Relaxed surfaces of CuSi2GaAs4 (I-4)

Miller indices refer to the conventional cell with roughly a = 5.5 Å, c = 10.9 Å. A slab's termination, or an adsorbate's site, needn't be the most stable one. Unless it was free, the lattice is the bulk crystal's, which may come from another functional.

A (110) slab (12 As, 3 Cu, 3 Ga and 6 Si atoms), relaxed in r2SCAN with the first 8 atoms held:
24
Lattice="6.7287 0 0 -2.1536 6.3748 0 0 0 24.0141" pbc="T T F"
Ga 3.364 0 11.004
As 3.387 2.466 10.993
Si -1.077 3.187 11.004
As -1.119 5.564 11.015
As 0.071 2.351 12.91
Cu 0 0 12.966
Si 2.288 3.187 12.966
As 2.371 5.556 13.021
As 3.327 2.462 6.506
As -1.129 5.835 7.01
Ga 5.264 3.409 7.56
Si 3.045 0.549 7.735
Cu 2.489 2.895 8.778
As 2.303 5.464 8.958
Si 4.504 6.368 9.043
As 0.103 2.372 9.109
As 3.351 2.36 14.903
As -1.014 5.595 14.904
Ga -1.023 3.126 15.011
Si 1.238 6.35 14.965
Si 6.436 0.304 16.361
Cu 1.917 3.416 16.395
As 2.255 5.691 16.953
As -0.072 2.426 17.151

A (100) slab (16 As, 4 Cu, 4 Ga and 8 Si atoms), relaxed in r2SCAN:
32
Lattice="5.5484 0 0 0 10.9331 0 0 0 25.3299" pbc="T T F"
As 4.527 10.286 7.11
As 0.764 1.175 7.22
Si 2.713 0.217 8.533
Si 5.125 2.901 8.604
Cu 3.513 4.573 8.752
Ga 5.24 8.789 8.905
As 1.379 4.043 9.754
As 4.16 6.726 9.789
As 1.645 9.575 9.957
As 4.116 1.332 10.063
Si 0.089 5.413 11.198
Cu 0.01 10.789 11.2
Si 2.856 8.06 11.301
Ga 2.67 2.721 11.361
As 1.493 6.68 12.628
As 4.123 9.576 12.643
As 1.281 1.214 12.702
As 4.2 4.11 12.687
Si 5.467 2.593 14.029
Ga 0.104 8.188 13.969
Cu 2.764 5.322 14.13
Si 2.685 10.879 14.132
As 4.207 6.799 15.267
As 1.129 4.109 15.373
As 4.162 1.26 15.541
As 1.396 9.51 15.576
Ga 3.082 3.322 16.425
Cu 4.809 10.04 16.578
Si 3.198 8.368 16.726
Si 0.061 5.683 16.797
As 2.01 6.642 18.11
As 3.796 4.82 18.22

A (001) slab (24 As, 6 Cu, 6 Ga and 12 Si atoms), relaxed in r2SCAN with the first 16 atoms held:
48
Lattice="7.8466 0 0 0 7.8466 0 0 0 29.2263" pbc="T T F"
Si 0 0 12.537
Cu 3.923 0 12.537
Cu 0 3.923 12.537
Si 3.923 3.923 12.537
As 1.972 0.055 13.85
As 1.951 3.868 13.85
As 5.896 3.978 13.85
As 5.874 7.791 13.85
Si 1.962 1.962 15.27
Ga 5.885 1.962 15.27
Ga 1.962 5.885 15.27
Si 5.885 5.885 15.27
As 0.055 1.951 16.69
As 3.868 1.972 16.69
As 3.978 5.874 16.69
As 7.791 5.896 16.69
Si 3.896 0.871 7.385
Si 0.027 3.052 7.385
Cu 0.023 0.824 7.55
Cu 3.9 3.099 7.55
As 1.923 4.057 8.275
As 2 7.713 8.275
As 5.842 0.025 8.374
As 5.928 3.898 8.374
Ga 1.962 1.962 9.739
Si 5.885 1.962 9.817
Si 1.962 5.885 9.794
Ga 5.885 5.885 9.818
As 3.961 1.937 11.229
As 7.808 1.986 11.229
As 0.058 5.872 11.212
As 3.865 5.897 11.212
Cu -0.001 0.001 18.037
Si 3.924 0 17.996
Cu 3.924 3.923 18.037
Si 7.846 3.923 17.996
As 5.847 0.042 19.322
As 5.922 3.881 19.322
As 1.924 3.967 19.32
As 1.999 7.803 19.32
Si 5.885 1.962 20.743
Si 1.962 5.885 20.743
Ga 1.962 1.962 20.82
Ga 5.885 5.885 20.824
As 7.778 1.267 22.143
As 3.992 2.657 22.143
As 3.853 5.186 22.143
As 0.07 6.583 22.143

A (102) slab (24 As, 6 Cu, 6 Ga and 12 Si atoms), relaxed in r2SCAN with the first 16 atoms held:
48
Lattice="5.5484 0 0 0 15.5779 0 0 0 24.0058" pbc="T T F"
Si 0 3.837 11.024
As 4.115 5.724 11.008
Ga 0 7.731 11.024
As 4.13 9.749 11.029
Cu 0 11.626 11.024
As 4.208 13.558 10.964
Si 0 15.52 11.024
As 4.193 1.894 11.095
As 1.434 3.793 12.911
Cu 2.774 1.86 12.971
Si 2.774 5.755 12.971
As 1.419 7.706 13.042
Si 2.774 9.649 12.971
As 1.341 11.537 12.955
Ga 2.774 13.544 12.971
As 1.356 15.562 12.976
As 4.197 5.825 6.59
As 3.936 2.076 6.866
As 3.919 13.65 6.94
As 3.993 9.599 7.098
Cu 5.011 0.085 7.563
Si 4.989 3.937 7.674
Si 5.083 7.611 7.719
Ga 5.172 11.732 7.682
Cu 3.108 5.804 8.812
Ga 2.788 1.878 9.002
As 1.472 7.621 9.047
Si 2.842 13.653 8.998
As 1.299 15.492 9.026
As 1.366 4 9.077
Si 2.725 9.689 9.092
As 1.482 11.677 9.2
As 4.25 1.766 14.809
Ga 5.482 3.857 14.885
As 4.126 5.92 14.892
As 4.284 9.553 14.87
Si 0.054 11.586 15.001
As 4.159 13.489 15.017
Si 0.042 15.369 14.952
Cu 0.336 7.617 15.177
Si 2.391 1.873 16.094
Si 2.209 5.932 16.26
Ga 2.345 9.62 16.429
Cu 2.29 13.514 16.418
As 1.286 0.013 16.915
As 1.333 3.831 16.922
As 1.1 11.584 17.061
As 1.334 7.648 17.434

A (121) slab (20 As, 5 Cu, 5 Ga and 10 Si atoms), relaxed in r2SCAN with the first 14 atoms held:
40
Lattice="6.7287 0 0 0.134 10.3357 0 0 0 25.9005" pbc="T T F"
Cu 2.288 4.438 10.966
As 3.476 8.803 11.307
Si 1.211 8.132 11.571
As 2.217 2.284 11.91
Si 6.729 1.489 12.176
As 1.253 5.929 12.463
Ga 5.652 5.183 12.781
As 6.78 9.613 13.024
Cu 4.575 8.876 13.386
As 5.63 2.905 13.727
Si 3.364 2.234 13.991
As 4.505 6.722 14.329
Si 2.288 5.927 14.596
As 3.406 0.031 14.883
As 4.293 4.259 7.208
As 3.738 6.726 7.511
As 2.524 0.695 7.885
Si 2.476 2.955 7.967
Ga 1.555 6.56 8.529
Cu 0.469 0.218 8.882
As 0.951 4.321 8.95
Si 5.441 3.716 9.256
As 6.83 8.278 9.439
Si 4.587 7.309 9.716
As 5.6 1.47 10.028
Ga 3.235 0.723 10.286
As 4.468 5.212 10.734
Ga 1.22 9.62 15.218
As 2.137 3.707 15.422
Cu 6.556 3.143 15.936
As 1.099 7.303 16.112
Si 5.539 6.627 16.482
As 6.696 0.922 16.737
Si 4.684 10.255 17.039
Ga 3.846 3.446 17.179
As 5.814 4.629 17.673
Cu 2.424 8.171 17.832
As 4.741 8.16 18.074
Si 1.688 10.28 18.199
As 3.404 1.397 18.498

A (211) slab (20 As, 5 Cu, 5 Ga and 10 Si atoms), relaxed in r2SCAN with the first 16 atoms held:
40
Lattice="6.7287 0 0 -0.134 10.3357 0 0 0 25.9175" pbc="T T F"
Cu 4.441 1.46 10.7
As 2.237 2.238 10.96
Si 3.23 8.102 11.305
As 0.965 8.765 11.588
Si 2.154 4.408 11.91
As -0.063 5.161 12.278
Ga 1.077 0.715 12.515
As 5.476 1.469 12.812
Cu 6.595 7.357 13.119
As 4.39 8.136 13.379
Si 5.518 3.664 13.724
As 3.253 4.327 14.008
Si 4.307 10.306 14.329
As 2.224 0.723 14.698
Ga 3.23 6.613 14.934
As 0.901 7.367 15.232
As 2.19 3.657 7.39
As 0.936 0.03 7.861
Si 3.977 2.333 7.908
As 6.519 6.761 8.219
Ga 3.318 0.072 8.26
Cu 1.797 5.65 8.615
Si 1.063 2.206 8.848
As 5.646 3.026 9.3
Si 0.014 8.73 9.415
Ga 5.65 5.388 10.007
As 4.546 9.519 9.979
As 3.245 5.908 10.411
Cu 2.393 2.944 15.802
As 0.022 3.655 15.807
Si 1.034 9.443 16.31
As 5.381 10.226 16.465
Si -0.074 5.864 16.719
Ga 5.038 2.288 16.898
As 4.471 6.615 17.108
Cu 3.786 8.846 17.504
Si 2.989 4.975 17.806
As 3.067 2.729 18.179
As 1.699 8.794 18.51
As 1.195 6.254 18.7

A (103) slab (32 As, 8 Cu, 8 Ga and 16 Si atoms), relaxed in r2SCAN with the first 22 atoms held:
64
Lattice="10.3366 0 0 2.9782 10.6897 0 0 0 26.3242" pbc="T T F"
As 4.389 0.25 11.277
As 5.878 5.595 11.277
Cu 7.271 3.734 11.639
Cu 8.76 9.079 11.639
As 9.468 4.514 11.958
As 10.957 9.858 11.958
Si 10.95 2.709 12.401
Si 12.439 8.054 12.401
As 2.808 3.505 12.851
As 4.297 8.85 12.851
Si 4.293 1.684 13.162
Si 5.782 7.029 13.162
As 6.464 2.567 13.516
As 7.953 7.912 13.516
Ga 7.972 0.659 13.924
Ga 9.461 6.004 13.924
As 10.258 1.494 14.323
As 11.747 6.839 14.323
Cu 2.804 4.979 14.685
Cu 4.293 10.323 14.685
As 3.511 0.413 15.004
As 5 5.758 15.004
As 4.973 0.253 7.461
As 5.966 5.013 7.705
Si 2.648 0.218 7.894
As 11.737 9.939 7.991
As 10.409 4.293 8.065
Ga 8.039 3.843 8.423
Ga 9.458 9.257 8.425
Cu 1.563 2.266 8.508
As 3.996 3.593 8.719
As 5.012 8.743 8.795
Cu 2.72 8.308 8.974
Si 6.437 6.786 9.305
Si 5.104 1.589 9.39
As 8.692 7.433 9.801
As 7.31 2.141 9.943
Si 8.803 0.329 10.039
Si 10.278 5.619 10
As 0.627 1.312 10.478
As 2.072 6.64 10.453
Ga 3.611 4.755 10.851
Ga 5.072 10.099 10.887
Si 7.998 9.284 15.41
Si 6.444 3.962 15.453
As 8.633 4.775 15.932
As 10.173 10.115 15.916
Si 9.946 2.833 16.245
Si 11.649 8.228 16.252
As 1.863 3.544 16.389
As 3.583 8.919 16.514
Ga 3.627 1.944 16.92
Ga 5.237 7.116 17.043
Cu 9.146 6.535 17.377
As 7.456 8.184 17.446
As 5.645 3.173 17.556
Si 2.429 5.369 17.574
Si 0.75 0.115 17.77
Cu 6.781 0.751 17.837
As 9.279 1.549 18.104
As 11.254 7.031 18.229
Si 7.773 10.322 18.514
As 4.548 5.252 18.593
As 2.729 0.749 18.913

A (101) slab (24 As, 6 Cu, 6 Ga and 12 Si atoms), relaxed in r2SCAN with the first 24 atoms held:
48
Lattice="6.7287 0 0 -2.1536 10.1097 0 0 0 29.6191" pbc="T T F"
Cu 4.441 1.035 11.417
Cu 0 6.09 11.417
As 3.406 3.061 12.018
As -1.035 8.115 12.018
Ga 1.077 2.558 12.654
Ga 3.364 7.613 12.654
As -0.071 4.651 13.276
As 2.217 9.705 13.276
Si 4.441 4.08 13.891
Si 0 9.135 13.891
As 1.054 1.011 14.575
As 3.342 6.066 14.575
Si 5.518 0.548 15.127
Si 1.077 5.603 15.127
As 4.358 2.544 15.694
As -0.083 7.599 15.694
Cu 2.154 2.07 16.364
Cu 4.441 7.125 16.364
As 1.119 4.096 16.965
As 3.406 9.151 16.965
Ga 5.518 3.593 17.601
Ga 1.077 8.648 17.601
As 2.083 0.631 18.224
As 4.371 5.686 18.224
As 1.498 6.476 7.352
As 2.125 4.139 8.174
Ga -0.685 6.831 8.331
As 4.59 8.757 8.258
Si 2.387 8.041 9.016
Si 0.22 3.28 9.268
As 3.437 0.014 9.377
As 5.478 4.973 9.705
Si -0.882 9.611 10.128
Si 3.227 4.634 10.269
As -0.032 1.471 10.709
As 2.2 6.624 10.858
Si 6.639 0.009 18.896
Si 2.145 5.093 18.88
As 5.483 2.013 19.478
As 1.025 7.141 19.589
Si -1.296 6.749 20.115
Si 3.356 1.092 20.182
As 2.103 3.286 20.632
Cu 2.086 9.023 20.662
As 4.462 8.811 20.822
Cu -0.306 3.565 20.988
Ga 4.028 4.363 21.512
As -0.881 5.57 22.181
